Relaxed point defects in NiGe (Pnma)

Each is one defect in a periodic cell, named by the atoms that it adds and removes. Nearby atoms may have rearranged, and its site needn't be the most stable one. Unless it was free, the lattice is the bulk crystal's, which may come from another functional.

Au in place of one Ge atom (AuGe31Ni32), relaxed in r2SCAN:
64
Lattice="5.3173 -6.8864 5.8069 -5.3173 -6.8864 5.8069 -5.3173 -6.8864 -5.8069" pbc="T T T"
Ge -4.314 -9.428 -2.393
Au -4.267 -6.026 -2.364
Ni -8.006 -11.197 -1.816
Ni -2.696 -11.178 -1.806
Ni -2.604 -7.869 -1.735
Ni -2.604 -4.182 -1.735
Ni -5.342 -11.172 -1.131
Ni -5.457 -7.871 -1.01
Ge -1.683 -6.026 -0.557
Ge -6.925 -12.912 -0.549
Ge -1.682 -12.912 -0.54
Ge -7.015 -9.517 -0.468
Ge -1.613 -9.516 -0.467
Ge -1.613 -2.535 -0.467
Ge -3.668 -11.185 0.489
Ge -3.675 -7.77 0.475
Ni -0.043 -12.912 1.031
Ni -5.261 -12.912 1.107
Ni -5.296 -9.49 1.125
Ni 0.039 -9.492 1.134
Ni -0.005 -6.026 1.097
Ni 0.039 -2.559 1.134
Ni -7.831 -12.912 1.639
Ni -2.638 -12.912 1.777
Ni -2.611 -9.498 1.798
Ni -2.641 -6.026 1.758
Ge -6.325 -14.624 2.41
Ge -6.325 -11.2 2.41
Ge -1.016 -7.753 2.385
Ge -1.016 -4.299 2.385
Ge -0.965 -14.586 2.467
Ge -0.965 -11.238 2.467
Ge -4.307 -16.352 3.39
Ge -4.293 -12.912 3.406
Ge -4.307 -9.472 3.39
Ge 1.003 -9.509 3.414
Ge -4.299 -6.026 3.381
Ge 0.997 -6.026 3.39
Ni -2.703 -14.638 4.035
Ni -2.703 -11.186 4.035
Ni 2.621 -7.76 4.001
Ni -2.688 -7.741 3.991
Ni -5.339 -18.09 4.67
Ni -5.326 -14.631 4.694
Ni -5.326 -11.193 4.694
Ni -0.024 -7.766 4.676
Ni -5.339 -7.734 4.67
Ni -0.14 -11.067 4.797
Ge -1.632 -12.912 5.309
Ge -1.698 -9.421 5.339
Ge -3.687 -18.11 6.306
Ge -3.677 -14.629 6.321
Ge -3.677 -11.195 6.321
Ge 1.642 -11.168 6.282
Ge 1.649 -7.752 6.296
Ge -3.687 -7.714 6.306
Ni 0.032 -12.912 6.924
Ni 0.022 -9.447 6.931
Ni -2.646 -16.373 7.598
Ni -2.632 -12.912 7.605
Ni -2.646 -9.451 7.598
Ni 2.706 -9.44 7.605
Ge -1.015 -14.644 8.199
Ge -1.015 -11.18 8.199
